Relaxed crystal structures

Y2NiIn8 (P4/mmm), relaxed in r2SCAN:
{"group": "P4/mmm", "cell": {"a": 4.591, "c": 12.023}, "sites": [["Y", "2g", 0, 0, 0.3084], ["Ni", "1a", 0, 0, 0], ["In", "2e", 0, 0.5, 0.5], ["In", "2h", 0.5, 0.5, 0.306], ["In", "4i", 0, 0.5, 0.1207]]}

Sc3Ni2In4H (P-6), relaxed in r2SCAN:
{"group": "P-6", "cell": {"a": 7.527, "c": 3.547}, "sites": [["Sc", "3j", 0.0312, 0.4102, 0], ["Ni", "1a", 0, 0, 0], ["Ni", "1d", "1/3", "2/3", 0.5], ["In", "1f", "2/3", "1/3", 0.5], ["In", "3k", 0.0046, 0.7457, 0.5], ["H", "1c", "1/3", "2/3", 0]]}

Sc3Ni2In4 (P-6), relaxed in BEEF-vdW:
{"group": "P-6", "cell": {"a": 7.666, "c": 3.516}, "sites": [["Sc", "3j", 0.0409, 0.4191, 0], ["Ni", "1a", 0, 0, 0], ["Ni", "1d", "1/3", "2/3", 0.5], ["In", "1f", "2/3", "1/3", 0.5], ["In", "3k", 0.0025, 0.7429, 0.5]]}

Sc4Ni2In5 (P2/m), relaxed in r2SCAN:
{"group": "P2/m", "cell": {"a": 7.43, "b": 3.308, "c": 9.116, "beta": 94.74}, "sites": [["Sc", "2m", 0.2971, 0, 0.5623], ["Sc", "2m", 0.3144, 0, 0.1581], ["Ni", "2n", 0.4267, 0.5, 0.3681], ["In", "1b", 0, 0.5, 0], ["In", "2n", 0.0451, 0.5, 0.3343], ["In", "2n", 0.3455, 0.5, 0.8571]]}

Sc4Ni2In5 (Pbam), relaxed in r2SCAN:
{"group": "Pbam", "cell": {"a": 17.449, "b": 7.429, "c": 3.427}, "sites": [["In", "2a", 0, 0, 0], ["Sc", "4g", 0.2193, 0.281, 0], ["Sc", "4g", 0.4141, 0.1485, 0], ["Ni", "4h", 0.3077, 0.0745, 0.5], ["In", "4h", 0.5693, 0.1806, 0.5], ["In", "4h", 0.8414, 0.0464, 0.5]]}

Sc4Ni2In5 (Pbam), relaxed in r2SCAN:
{"group": "Pbam", "cell": {"a": 7.386, "b": 17.998, "c": 3.324}, "sites": [["Sc", "4g", 0.172, 0.2818, 0], ["Sc", "4g", 0.2017, 0.5838, 0], ["Ni", "4h", 0.1182, 0.6912, 0.5], ["In", "2b", 0, 0, 0.5], ["In", "4h", 0.002, 0.1641, 0.5], ["In", "4h", 0.1379, 0.4293, 0.5]]}

NiAuIn2 (P-3m1), relaxed in r2SCAN:
{"group": "P-3m1", "cell": {"a": 4.176, "c": 5.209}, "sites": [["Ni", "1a", 0, 0, 0], ["Au", "1b", 0, 0, 0.5], ["In", "2d", "1/3", "2/3", 0.21]]}

NiAuIn2 (Fm-3m), relaxed in r2SCAN:
{"group": "Fm-3m", "cell": {"a": 6.551}, "sites": [["Au", "4a", 0, 0, 0], ["Ni", "4b", 0.5, 0.5, 0.5], ["In", "8c", 0.25, 0.25, 0.25]]}

Li3Ni2In3 (R3m), relaxed in r2SCAN:
{"group": "R3m", "cell": {"a": 4.433, "c": 21.754}, "sites": [["Li", "3a", 0, 0, 0], ["Li", "3a", 0, 0, 0.1245], ["Li", "3a", 0, 0, 0.4974], ["Ni", "3a", 0, 0, 0.2512], ["Ni", "3a", 0, 0, 0.7451], ["In", "3a", 0, 0, 0.378], ["In", "3a", 0, 0, 0.622], ["In", "3a", 0, 0, 0.8684]]}

Li2NiIn8 (P4/mmm), relaxed in r2SCAN:
{"group": "P4/mmm", "cell": {"a": 4.529, "c": 11.715}, "sites": [["Li", "2g", 0, 0, 0.3055], ["Ni", "1a", 0, 0, 0], ["In", "2e", 0, 0.5, 0.5], ["In", "2h", 0.5, 0.5, 0.308], ["In", "4i", 0, 0.5, 0.1259]]}
